Relaxed surfaces of CaH2I2O7 (P21/c)

Miller indices refer to the conventional cell with roughly a = 8.5 Å, b = 10.0 Å, c = 7.5 Å, beta = 95.3°. A slab's termination, or an adsorbate's site, needn't be the most stable one. Unless it was free, the lattice is the bulk crystal's, which may come from another functional.

A (100) slab (8 Ca, 16 H, 16 I and 56 O atoms), relaxed in r2SCAN:
96
Lattice="7.5495 0 0 0 10.0158 0 0 0 32.4717" pbc="T T F"
O 5.519 6.188 7.825
O 1.745 8.836 7.825
I 7.084 7.085 7.885
I 3.309 7.938 7.885
O 0.717 5.81 8.34
O 4.492 9.214 8.34
H 0.766 0.346 8.742
H 4.541 4.662 8.742
O 0.021 0.884 9.054
O 3.795 4.123 9.054
H 0.366 1.718 9.416
H 4.141 3.29 9.416
O 3.141 7.055 9.457
O 6.916 7.969 9.457
Ca 1.996 5.037 10.246
Ca 5.77 9.987 10.246
O 3.991 1.637 10.428
O 0.216 3.371 10.428
O 0.458 6.089 11.825
I 6.398 6.96 11.805
I 2.624 8.064 11.805
O 4.233 8.935 11.825
O 1.805 1.001 12.037
O 5.579 4.007 12.037
O 3.239 6.362 11.987
O 7.013 8.662 11.987
O 6.534 1.427 12.061
I 3.391 1.875 12.123
I 7.165 3.133 12.123
O 2.759 3.581 12.061
O 5.859 6.679 13.492
O 2.084 8.345 13.492
Ca 4.14 5.04 13.82
Ca 0.365 9.983 13.82
H 1.221 5.804 13.901
H 4.996 9.22 13.901
O 1.872 5.625 14.596
O 5.646 9.399 14.596
O 2.621 0.592 14.871
O 7.418 1.916 14.936
O 3.643 3.092 14.936
O 6.396 4.416 14.871
H 5.247 0.038 15.204
H 1.472 4.97 15.204
O 4.355 6.205 15.931
O 0.581 8.819 15.931
I 3.077 1.838 16.104
I 6.851 3.17 16.104
I 6.003 6.846 16.368
I 2.228 8.178 16.368
O 4.724 1.197 16.541
O 0.949 3.811 16.541
H 3.833 5.046 17.268
H 0.058 9.978 17.268
O 1.661 6.924 17.535
O 5.436 8.1 17.535
O 6.459 5.6 17.601
O 2.684 9.424 17.601
O 7.208 0.617 17.876
O 3.433 4.391 17.876
H 0.309 0.796 18.57
H 4.083 4.212 18.57
Ca 4.94 0.032 18.652
Ca 1.165 4.975 18.652
O 3.22 1.671 18.979
O 6.995 3.337 18.979
I 5.689 6.883 20.349
I 1.914 8.141 20.349
O 7.275 6.009 20.435
O 2.546 6.435 20.411
O 6.32 8.588 20.411
O 3.5 9.015 20.435
O 5.841 1.354 20.485
O 2.066 3.654 20.485
O 1.072 1.081 20.647
O 4.847 3.927 20.647
I 2.681 1.952 20.666
I 6.456 3.056 20.666
O 5.089 6.645 22.044
O 1.314 8.379 22.044
Ca 7.084 0.029 22.226
Ca 3.309 4.979 22.226
O 5.939 2.047 23.015
O 2.164 2.961 23.015
H 1.164 6.726 23.055
H 4.938 8.298 23.055
O 1.509 5.892 23.418
O 5.284 9.131 23.418
H 0.764 5.354 23.73
H 4.539 9.67 23.73
O 0.813 0.802 24.131
O 4.587 4.206 24.131
O 3.56 1.18 24.647
I 1.996 2.077 24.587
I 5.771 2.931 24.587
O 7.335 3.828 24.647

A (010) slab (8 Ca, 16 H, 16 I and 56 O atoms), relaxed in r2SCAN with the first 48 atoms held:
96
Lattice="7.5495 0 0 -0.7483 8.4169 0 0 0 33.8328" pbc="T T F"
I 4.088 0.234 12.518
O 0.59 2.959 12.539
I 3.808 4.101 12.558
O 3.971 6.98 12.702
O 7.225 0.173 13.003
O 5.459 4.517 13.202
O 2.505 0.046 13.408
H 1.037 6.595 13.596
O 3.352 2.845 13.787
O 0.414 5.864 13.755
Ca 5.709 6.626 14.342
H 5.99 3.138 14.397
H 0.811 5.279 14.428
Ca 1.093 1.791 14.483
O 3.449 5.572 15.037
O 6.387 2.553 15.07
H 5.765 1.822 15.228
O 4.297 8.371 15.416
O 1.342 3.899 15.623
O -0.424 8.244 15.822
O 2.831 1.437 16.123
I 2.994 4.316 16.266
O 6.211 5.458 16.286
I 2.714 8.183 16.307
O 2.436 5.458 17.547
I 6.488 8.183 17.526
I 6.768 4.316 17.566
O 6.605 1.437 17.71
O 3.351 8.244 18.011
O 5.117 3.899 18.21
O 0.522 8.371 18.416
H 1.99 1.822 18.604
O 2.612 2.553 18.763
O -0.326 5.572 18.795
Ca 4.867 1.791 19.35
H 2.215 3.138 19.436
H 4.586 5.279 19.405
Ca 1.934 6.626 19.491
O 7.127 2.845 20.045
O 4.189 5.864 20.078
H 4.811 6.595 20.236
O 6.279 0.046 20.424
O 1.684 4.517 20.631
O 3.45 0.173 20.83
O 0.196 6.98 21.131
I 0.313 0.234 21.315
O 4.365 2.959 21.294
I 0.033 4.101 21.274
O 6.329 6.501 6.43
O 1.006 2.338 6.846
I 0.322 0.676 6.996
I 6.926 4.895 6.956
O 6.199 1.067 7.536
H 2.289 2.712 7.995
O 0.759 5.359 8.01
O 5.633 4.411 8.136
O 1.147 0.096 8.506
O 2.97 2.889 8.678
H 4.598 5.824 8.775
Ca 5.169 2.266 9.213
O 4.035 6.467 9.249
H 2.503 3.386 9.367
Ca 1.73 6.784 9.511
H 4.622 7.131 9.65
O 7.258 2.944 10.014
O 6.05 0.368 10.543
O 1.691 4.723 10.733
O 3.331 0.128 10.868
O -0.172 6.984 10.914
O 4.379 3.024 11.234
I 0.171 0.296 11.256
I 0.059 4.154 11.304
I 3.833 4.154 22.529
I 3.946 0.296 22.576
O 0.604 3.024 22.599
O 3.603 6.984 22.918
O 7.106 0.128 22.964
O 5.466 4.723 23.1
O 2.275 0.368 23.29
O 3.483 2.944 23.819
H 0.847 7.131 24.183
Ca 5.505 6.784 24.322
H 6.277 3.386 24.466
Ca 1.394 2.266 24.62
O 0.26 6.467 24.584
H 0.823 5.824 25.058
O 6.745 2.889 25.155
O 4.922 0.096 25.327
O 1.859 4.411 25.697
H 6.064 2.712 25.838
O 4.534 5.359 25.823
O 2.424 1.067 26.297
I 4.097 0.676 26.837
I 3.152 4.895 26.876
O 4.78 2.338 26.987
O 2.554 6.501 27.403

A (11-1) slab (12 Ca, 24 H, 24 I and 84 O atoms), relaxed in r2SCAN with the first 92 atoms held:
144
Lattice="10.8213 0 0 -4.7449 11.6102 0 0 0 33.2372" pbc="T T F"
O 5.269 9.343 11.808
Ca 0.293 11.397 11.826
O -1.757 4.717 11.943
O 7.048 1.264 11.954
O 0.868 3.915 12.154
I -0.838 7.464 12.159
O 4.814 6.703 12.577
O -4.129 11.6 12.576
O 6.355 3.834 12.701
I 1.879 1.27 12.822
I 4.366 8.405 13.044
I 7.496 2.502 13.211
H 4.449 3.685 13.326
O 3.241 0.198 13.379
O 3.49 3.834 13.384
O 7.641 6.489 13.538
O 2.072 6.578 13.709
O 3.983 11.371 13.716
H 0.129 4.298 13.863
H -2.243 10.13 13.878
H -3.409 9.083 14.02
O 1.117 10.774 14.05
O -2.449 9.207 14.122
H 2.077 10.898 14.151
H 3.284 4.073 14.309
H 0.912 9.851 14.293
O 1.341 1.793 14.463
O 5.507 8.61 14.455
O 6.593 1.882 14.633
O -0.077 4.537 14.787
H -1.036 4.686 14.846
O 0.173 8.173 14.793
I 6.739 5.869 14.961
I 5.123 11.576 15.127
I 1.535 7.101 15.349
O 7.88 4.537 15.471
O 9.421 1.668 15.594
O 2.798 8.381 15.596
I 4.251 0.907 16.012
O 2.545 4.456 16.017
O 5.17 3.654 16.228
O 7.187 7.107 16.218
Ca -1.624 8.585 16.345
Ca 0.748 2.901 16.416
O 4.221 10.638 16.363
O -1.031 10.83 16.358
Ca 7.41 2.5 16.821
O 4.445 6.181 16.88
O -0.807 6.373 16.874
Ca 5.038 8.427 16.892
O 2.988 1.747 17.009
O -3.773 9.904 17.02
O 5.613 0.945 17.22
I 3.907 4.494 17.225
O -1.262 3.733 17.643
O 0.616 8.631 17.641
O 0.279 0.864 17.766
I 1.879 9.911 17.888
I -1.71 5.435 18.11
I -3.325 11.143 18.276
H 9.194 0.715 18.392
O 8.235 0.865 18.45
O 3.241 8.838 18.444
O 1.565 3.519 18.604
O 6.817 3.608 18.774
O -2.094 8.401 18.782
H 4.874 1.328 18.928
H 2.502 7.16 18.944
H 1.336 6.113 19.086
O 5.862 7.804 19.115
O 2.296 6.237 19.188
H 6.822 7.928 19.217
H 8.029 1.103 19.374
H 5.656 6.881 19.359
O -0.569 5.64 19.521
O 1.341 10.433 19.528
O -4.228 10.522 19.699
O 4.668 1.567 19.853
H 3.709 1.716 19.911
O 4.918 5.203 19.858
I 0.662 2.899 20.026
I -0.953 8.606 20.193
I 6.28 4.131 20.415
O 1.803 1.567 20.536
O 7.542 5.411 20.662
O -1.401 10.308 20.66
O 7.29 1.486 21.083
I 4.251 9.547 21.078
O 9.915 0.684 21.294
O 1.11 4.137 21.283
Ca 3.121 5.615 21.411
O -1.856 7.668 21.429
O 8.638 2.345 7.942
I 7.236 3.442 8.101
O 3.101 9.243 8.427
H 9.07 0.752 8.602
O 5.878 2.383 8.623
H 4.077 10.806 8.635
O 4.571 11.532 9.058
I 3.349 2.614 9.443
O 1.562 2.62 9.619
O 7.668 4.358 9.6
O 5.852 7.157 9.754
I 2.04 8.829 9.797
H 4.917 7.361 9.929
H 6.292 8.009 9.859
O 3.78 4.142 10.309
O 3.784 1.31 10.641
O 3.065 7.589 10.648
O 2.28 10.284 10.879
I -0.502 3.867 10.95
O -2.244 7.435 11.038
O 0.387 6.542 11.146
O 9.789 2.18 11.284
Ca 6.963 5.754 11.371
Ca 4.488 11.551 11.375
Ca 2.617 5.516 11.822
O -0.209 9.125 11.758
Ca 0.797 11.495 21.416
O 3.622 7.887 21.48
Ca -1.075 5.46 21.862
Ca -3.55 11.257 21.866
O 9.19 3.222 21.953
O 3.026 10.47 22.091
O 5.658 9.576 22.2
I 8.661 1.534 22.287
O 1.133 6.728 22.358
O 4.374 4.091 22.596
O 0.348 9.423 22.589
O 4.378 1.259 22.928
H -1.504 9.65 23.308
I 1.374 8.182 23.44
H -2.879 9.002 23.378
O -2.439 9.855 23.483
O 0.491 1.044 23.637
O 6.597 2.781 23.618
I 4.809 2.787 23.794
O -1.158 5.48 24.179
O 2.28 3.018 24.614
H -0.911 4.649 24.636
H -0.664 6.206 24.602
O 0.312 7.768 24.81
I 0.922 1.959 25.137
O -0.479 3.056 25.295

A (110) slab (8 Ca, 16 H, 16 I and 56 O atoms), relaxed in r2SCAN with the first 38 atoms held:
96
Lattice="7.5495 0 0 -0.7483 13.0828 0 0 0 27.9064" pbc="T T F"
O 0.936 3.561 11.747
O 7.392 1.085 11.792
I 6.834 2.8 11.842
I 1.965 9.229 11.771
Ca -0.404 11.928 12.148
O 3.441 4.85 12.422
O 2.604 0.056 12.507
Ca 1.186 5.79 12.627
I 5.74 8.296 12.555
I 3.059 1.805 12.678
H 4.268 11.378 12.651
O 2.603 7.963 12.914
O 1.334 10.445 12.932
H 4.063 5.199 13.083
O 4.891 11.969 13.109
H 4.493 12.861 13.124
O -0.226 7.735 13.272
O 4.711 1.58 13.411
O 6.997 4.762 13.954
O 5.109 9.23 13.953
O -0.154 12.412 14.495
O 4.783 6.257 14.635
H 0.063 1.131 14.782
O 7.215 2.023 14.798
H 0.493 8.793 14.823
O 3.222 3.547 14.975
O 1.954 6.029 14.993
I 1.497 12.187 15.228
H 0.288 2.615 15.255
Ca 3.371 8.202 15.279
O 2.701 0.853 15.399
I 6.366 5.696 15.351
O 1.116 9.142 15.484
Ca 4.96 2.064 15.759
I 2.591 4.763 16.135
I 5.272 11.192 16.065
O 4.714 12.907 16.115
O 3.62 10.431 16.16
O 6.634 12.081 7.325
H 6.803 10.291 7.39
H -0.371 8.779 7.72
O 6.458 9.431 7.696
O 0.652 7.169 7.861
O 5.57 0.822 8.357
O 3.179 11.167 8.469
O 2.738 0.702 8.601
H 1.499 2.682 8.712
I 2.156 6.739 8.728
I 6.386 13.072 8.777
Ca 4.278 2.586 8.98
O 1.95 3.496 8.969
O 2.859 8.338 9.156
Ca 4.857 9.713 9.342
O 4.511 4.961 9.352
I 6.142 5.736 9.643
I 2.595 12.409 9.625
O 5.616 7.449 9.664
H 1.663 3.618 9.897
O 5.729 11.872 9.992
O 6.419 2.985 10.072
O 0.989 11.676 10.106
O 1.441 6.301 10.345
O 3.671 2.117 11.02
O 6.314 5.536 11.435
O 3.555 10.018 11.374
O 6.381 9.623 11.502
H 3.883 4.948 11.566
H 0.674 9.044 16.341
O 5.725 4.369 16.405
O 1.002 3.974 16.532
O 5.792 8.457 16.471
O 0.885 11.875 16.886
O 3.115 7.692 17.561
O 3.568 2.317 17.801
O 5.687 11.008 17.835
O 6.377 2.12 17.914
H 2.894 10.374 18.01
O 6.49 6.543 18.242
I 1.962 1.584 18.281
I 5.964 8.256 18.264
Ca 7.249 4.28 18.564
O 0.046 9.031 18.554
O 1.697 5.654 18.751
O 2.606 10.496 18.937
Ca 0.278 11.407 18.926
I 5.72 0.921 19.13
I 2.4 7.253 19.179
H 3.058 11.31 19.195
O 2.567 0.207 19.306
O 1.378 2.825 19.438
O 7.284 0.088 19.55
O 3.905 6.823 20.045
O 5.648 4.562 20.211
H 4.928 5.213 20.186
H 5.303 3.701 20.516
O 5.472 1.911 20.582
